Relaxed structures from a DFT study of interstitial C next to interstitial N in Si (Fd-3m)

They can include metastable forms, forms that only their symmetry keeps from distorting, and reference structures, such as a clean host or a free molecule. Many lattices were held, and may come from another functional. Learned potentials proposed many of the starting structures, and made any amorphous part.

A supercell with the defect (1 C, 1 N and 216 Si atoms, charge -1), relaxed in r2SCAN:
218
Lattice="16.3327 0 0 0 0 16.3327 0 -16.3327 0" pbc="T T T"
Si 0.686 -15.65 0.68
Si 6.131 -15.654 0.691
Si 11.556 -15.65 0.69
Si 3.417 -12.919 0.685
Si 8.833 -12.927 0.689
Si 14.287 -12.918 0.69
Si 0.691 -10.186 0.683
Si 6.124 -10.208 0.681
Si 11.564 -10.195 0.69
Si 3.406 -7.491 0.669
Si 8.847 -7.486 0.681
Si 14.29 -7.493 0.691
Si 0.687 -4.783 0.673
Si 6.129 -4.767 0.67
Si 11.557 -4.779 0.686
Si 8.823 -2.052 0.684
Si 3.42 -2.05 0.673
Si 14.288 -2.048 0.681
Si 4.792 -14.28 2.03
Si 10.198 -14.288 2.045
Si 15.657 -14.286 2.035
Si 2.054 -11.55 2.034
Si 12.927 -11.559 2.045
Si 15.653 -8.85 2.039
Si 4.764 -8.847 2.04
Si 12.92 -6.151 2.031
Si 2.048 -6.14 2.034
Si 7.487 -6.125 2.04
Si 4.78 -3.407 2.035
Si 10.191 -3.413 2.034
Si 15.656 -3.422 2.022
Si 2.06 -0.685 2.022
Si 7.49 -0.681 2.04
Si 12.925 -0.685 2.035
Si 7.483 -11.566 2.051
Si 10.205 -8.843 2.052
Si 3.446 -15.656 3.358
Si 8.84 -15.656 3.401
Si 14.298 -15.659 3.383
Si 0.692 -12.916 3.379
Si 6.135 -12.931 3.419
Si 11.565 -12.927 3.397
Si 3.413 -10.208 3.412
Si 8.849 -10.211 3.411
Si 14.293 -10.201 3.401
Si 0.691 -7.514 3.391
Si 6.128 -7.49 3.402
Si 11.57 -7.496 3.42
Si 3.419 -4.78 3.383
Si 8.847 -4.773 3.412
Si 14.294 -4.806 3.36
Si 0.698 -2.061 3.366
Si 6.153 -2.052 3.392
Si 11.555 -2.053 3.381
Si 2.106 -14.275 4.681
Si 12.934 -14.295 4.732
Si 15.659 -11.557 4.743
Si 15.651 -6.165 4.726
Si 12.916 -3.463 4.685
Si 2.059 -3.419 4.73
Si 4.805 -0.679 4.726
Si 10.199 -0.686 4.746
Si 15.673 -0.7 4.713
Si 7.499 -14.292 4.779
Si 4.773 -11.568 4.776
Si 10.213 -11.574 4.772
Si 2.047 -8.856 4.774
Si 12.931 -8.86 4.78
Si 7.489 -8.849 4.768
Si 4.77 -6.13 4.764
Si 10.209 -6.131 4.776
Si 7.497 -3.407 4.775
Si 0.778 -15.657 5.986
Si 14.296 -2.136 5.99
Si 6.128 -15.654 6.129
Si 11.569 -15.661 6.076
Si 3.403 -12.933 6.124
Si 8.875 -12.947 6.145
Si 14.299 -12.929 6.075
Si 0.681 -10.219 6.134
Si 6.14 -10.215 6.136
Si 11.584 -10.237 6.146
Si 3.414 -7.494 6.132
Si 8.854 -7.501 6.136
Si 14.292 -7.489 6.13
Si 0.702 -4.826 6.055
Si 6.133 -4.775 6.131
Si 11.572 -4.762 6.125
Si 3.465 -2.064 6.053
Si 8.859 -2.043 6.135
Si 15.754 -14.288 7.295
Si 12.932 -0.775 7.301
Si 15.659 -3.487 7.363
Si 2.129 -0.686 7.362
Si 4.759 -14.295 7.49
Si 10.251 -14.311 7.5
Si 2.023 -11.597 7.503
Si 7.504 -11.579 7.495
Si 12.95 -11.612 7.502
Si 4.77 -8.856 7.491
Si 10.219 -8.864 7.495
Si 15.651 -8.853 7.49
Si 2.044 -6.129 7.48
Si 7.497 -6.129 7.491
Si 12.934 -6.118 7.491
Si 4.769 -3.405 7.479
Si 10.239 -3.381 7.504
Si 7.492 -0.679 7.49
Si 14.658 -16.004 8.392
Si 0.641 -1.999 8.581
Si 3.385 -15.668 8.835
Si 0.643 -12.98 8.84
Si 6.125 -12.932 8.849
Si 3.395 -10.218 8.844
Si 0.679 -7.485 8.846
Si 6.111 -7.472 8.85
Si 11.571 -7.486 8.848
Si 8.859 -4.755 8.844
Si 3.342 -4.704 8.844
Si 14.307 -4.745 8.836
Si 6.123 -2.041 8.846
Si 11.62 -2 8.843
Si 8.857 -15.653 8.851
Si 11.641 -13.004 8.9
Si 8.865 -10.227 8.867
Si 14.291 -10.22 8.852
N 15.814 -0.836 9.07
C 14.115 -15.488 10.003
Si 2.003 -14.328 10.213
Si 7.49 -14.29 10.209
Si 4.757 -11.574 10.21
Si 10.242 -11.604 10.217
Si 15.626 -11.6 10.215
Si 2.037 -8.851 10.206
Si 12.929 -8.851 10.209
Si 7.484 -8.845 10.206
Si 4.729 -6.09 10.192
Si 10.214 -6.118 10.21
Si 15.65 -6.116 10.202
Si 7.489 -3.398 10.206
Si 12.964 -3.364 10.214
Si 1.928 -3.288 10.161
Si 4.756 -0.678 10.203
Si 10.237 -0.654 10.217
Si 12.91 -14.281 10.464
Si 15.297 -0.339 10.66
Si 6.122 -15.652 11.564
Si 3.38 -12.948 11.553
Si 8.837 -12.925 11.583
Si 0.67 -10.226 11.556
Si 6.114 -10.201 11.566
Si 11.563 -10.2 11.582
Si 3.39 -7.471 11.558
Si 8.839 -7.476 11.565
Si 14.29 -7.483 11.564
Si 6.109 -4.752 11.558
Si 0.656 -4.724 11.555
Si 11.586 -4.743 11.554
Si 3.362 -2.017 11.556
Si 8.862 -2.033 11.556
Si 0.71 -15.592 11.732
Si 11.473 -15.626 11.689
Si 14.261 -12.841 11.683
Si 14.225 -2.077 11.737
Si 4.757 -14.291 12.925
Si 2.036 -11.574 12.927
Si 7.476 -11.556 12.928
Si 4.756 -8.832 12.919
Si 10.195 -8.837 12.927
Si 15.65 -8.849 12.922
Si 2.028 -6.097 12.906
Si 7.471 -6.116 12.918
Si 12.93 -6.119 12.925
Si 4.736 -3.389 12.905
Si 10.212 -3.397 12.927
Si 7.487 -0.678 12.923
Si 10.133 -14.27 13.014
Si 15.642 -14.219 13.017
Si 12.912 -11.497 13.01
Si 15.646 -3.427 12.996
Si 2.065 -0.672 12.994
Si 12.855 -0.672 13.02
Si 8.799 -15.653 14.337
Si 3.427 -15.646 14.325
Si 14.275 -15.639 14.324
Si 0.685 -12.891 14.345
Si 6.116 -12.925 14.285
Si 11.55 -12.911 14.322
Si 3.399 -10.203 14.276
Si 8.842 -10.203 14.293
Si 14.29 -10.163 14.336
Si 0.677 -7.476 14.268
Si 6.122 -7.483 14.286
Si 11.562 -7.478 14.285
Si 3.398 -4.76 14.279
Si 8.84 -4.761 14.276
Si 14.284 -4.791 14.326
Si 0.683 -2.045 14.321
Si 6.113 -2.04 14.269
Si 11.528 -2.048 14.348
Si 4.761 -11.558 15.642
Si 2.04 -8.836 15.631
Si 4.762 -6.122 15.643
Si 10.197 -6.122 15.642
Si 7.475 -3.4 15.632
Si 2.053 -14.279 15.668
Si 7.457 -14.282 15.67
Si 12.916 -14.277 15.674
Si 10.194 -11.555 15.673
Si 15.651 -11.536 15.683
Si 7.483 -8.843 15.652
Si 12.92 -8.819 15.669
Si 15.649 -6.149 15.662
Si 2.049 -3.41 15.659
Si 12.918 -3.415 15.67
Si 4.786 -0.678 15.662
Si 10.175 -0.679 15.685
Si 15.647 -0.675 15.662
